Relaxed surfaces of Pr4W8Si8C3 (P4/mmm)

Miller indices refer to the conventional cell with roughly a = 8.4 Å, c = 5.5 Å. A slab's termination, or an adsorbate's site, needn't be the most stable one. Unless it was free, the lattice is the bulk crystal's, which may come from another functional.

A (001) slab (6 C, 8 Pr, 16 Si and 16 W atoms), relaxed in r2SCAN with the first 12 atoms held:
46
Lattice="8.4228 0 0 0 8.4228 0 0 0 26.5087" pbc="T T F"
Si 2.061 2.061 12.022
Si 6.362 2.061 12.022
Si 2.061 6.362 12.022
Si 6.362 6.362 12.022
Pr 0 0 13.254
Pr 4.211 0 13.254
Pr 0 4.211 13.254
Pr 4.211 4.211 13.254
Si 2.061 2.061 14.487
Si 6.362 2.061 14.487
Si 2.061 6.362 14.487
Si 6.362 6.362 14.487
Pr 4.211 0 7.983
Pr 4.211 4.211 8.034
Si 2.076 2.063 8.97
Si 6.347 2.063 8.97
Si 2.076 6.359 8.97
Si 6.347 6.359 8.97
W 2.186 0 10.507
C 4.211 0 10.511
W 6.237 0 10.507
W 0 2.194 10.479
C 0 4.211 10.461
W 2.099 4.211 10.536
C 4.211 4.211 10.546
W 6.324 4.211 10.536
W 0 6.229 10.479
W 4.211 2.132 10.594
W 4.211 6.291 10.594
W 0 2.199 15.92
W 0 6.224 15.92
W 2.214 0 16.012
C 4.211 0 16.035
W 6.209 0 16.012
W 4.211 2.13 16.004
C 0 4.211 15.988
W 2.15 4.211 15.967
W 6.273 4.211 15.967
W 4.211 6.293 16.004
C 4.211 4.211 16.111
Si 2.026 2.057 17.543
Si 6.396 2.057 17.543
Si 2.026 6.366 17.543
Si 6.396 6.366 17.543
Pr 0 0 18.457
Pr 0 4.211 18.532

A (001) slab (6 C, 8 Pr, 16 Si and 16 W atoms), relaxed in r2SCAN with the first 23 atoms held:
46
Lattice="8.4228 0 0 0 8.4228 0 0 0 25.276" pbc="T T F"
W 2.207 0 10.517
C 4.211 0 10.517
W 6.215 0 10.517
W 4.211 2.137 10.517
W 0 2.207 10.517
C 0 4.211 10.517
W 2.137 4.211 10.517
C 4.211 4.211 10.517
W 6.286 4.211 10.517
W 0 6.215 10.517
W 4.211 6.286 10.517
Si 2.061 2.061 12.022
Si 6.362 2.061 12.022
Si 2.061 6.362 12.022
Si 6.362 6.362 12.022
Pr 0 0 13.254
Pr 4.211 0 13.254
Pr 0 4.211 13.254
Pr 4.211 4.211 13.254
Si 2.061 2.061 14.487
Si 6.362 2.061 14.487
Si 2.061 6.362 14.487
Si 6.362 6.362 14.487
Pr 4.211 0 7.964
Pr 0 4.211 7.964
Pr 4.211 4.211 7.996
Pr 0 0 8.052
Si 2.068 2.068 8.93
Si 6.354 2.068 8.93
Si 2.068 6.354 8.93
Si 6.354 6.354 8.93
W 2.222 0 15.988
C 4.211 0 15.978
W 6.2 0 15.988
W 4.211 2.142 16.018
W 0 2.222 15.988
C 0 4.211 15.978
W 2.142 4.211 16.018
C 4.211 4.211 16.006
W 6.281 4.211 16.018
W 0 6.2 15.988
W 4.211 6.281 16.018
Si 2.053 2.053 17.318
Si 6.369 2.053 17.318
Si 2.053 6.369 17.318
Si 6.369 6.369 17.318

A (102) slab (12 C, 16 Pr, 32 Si and 32 W atoms), relaxed in r2SCAN with the first 35 atoms held:
92
Lattice="8.4228 0 0 0 17.7127 0 0 0 26.7666" pbc="T T F"
Pr 0 5.697 11.685
Pr 4.211 5.697 11.685
C 0 14.553 11.685
W 2.137 14.553 11.685
C 4.211 14.553 11.685
W 6.286 14.553 11.685
Si 2.061 8.123 12.192
Si 6.362 8.123 12.192
W 0 12.648 12.304
W 4.211 12.58 12.326
Si 2.061 17.064 12.451
Si 6.362 17.064 12.451
Pr 0 1.692 12.986
Pr 4.211 1.692 12.986
W 2.207 10.548 12.986
C 4.211 10.548 12.986
W 6.215 10.548 12.986
Si 2.061 4.033 13.522
Si 6.362 4.033 13.522
W 4.211 8.516 13.647
W 0 8.449 13.669
Si 2.061 12.973 13.78
Si 6.362 12.973 13.78
C 0 6.543 14.288
W 2.137 6.543 14.288
C 4.211 6.543 14.288
W 6.286 6.543 14.288
Pr 0 15.399 14.288
Pr 4.211 15.399 14.288
Si 2.061 0.113 14.796
Si 6.362 0.113 14.796
W 0 4.637 14.907
W 4.211 4.57 14.929
Si 2.061 9.053 15.054
Si 6.362 9.053 15.054
Pr 4.211 0.135 7.911
Pr 0 0.121 8.004
Si 2.067 2.292 8.245
Si 6.355 2.292 8.245
W 0 6.672 8.643
W 4.211 6.702 8.67
C 0 4.778 8.939
C 4.211 4.807 8.946
W 2.096 4.763 9.181
W 6.327 4.763 9.181
Pr 0 13.765 9.252
Pr 4.211 13.785 9.283
Si 2.064 16.113 9.499
Si 6.359 16.113 9.499
W 0 2.872 9.701
W 4.211 2.87 9.728
Si 2.1 7.339 9.762
Si 6.322 7.339 9.762
W 2.202 0.836 10.42
C 4.211 0.831 10.37
W 6.22 0.836 10.42
Pr 0 9.706 10.52
Pr 4.211 9.667 10.479
Si 2.063 12.019 10.834
Si 6.36 12.019 10.834
W 0 16.458 11.067
W 4.211 16.538 11.053
Si 2.064 3.274 11.185
Si 6.358 3.274 11.185
Pr 0 11.381 15.546
C 4.211 2.545 15.601
W 2.209 2.587 15.599
W 6.214 2.587 15.599
Pr 4.211 11.366 15.6
Si 2.077 13.689 16.14
Si 6.346 13.689 16.14
W 0 0.391 16.276
W 4.211 0.535 16.278
Si 2.055 4.975 16.414
Si 6.368 4.975 16.414
Pr 0 7.385 16.825
Pr 4.211 7.39 16.791
C 0 16.203 16.878
W 2.151 16.209 16.913
C 4.211 16.234 16.913
W 6.272 16.209 16.913
Si 2.087 9.754 17.365
Si 6.336 9.754 17.365
Si 2.052 0.975 17.464
Si 6.37 0.975 17.464
W 0 14.292 17.496
W 4.211 14.272 17.576
W 2.27 12.144 18.069
W 6.152 12.144 18.069
C 4.211 12.158 18.119
Si 2.051 14.502 18.807
Si 6.372 14.502 18.807
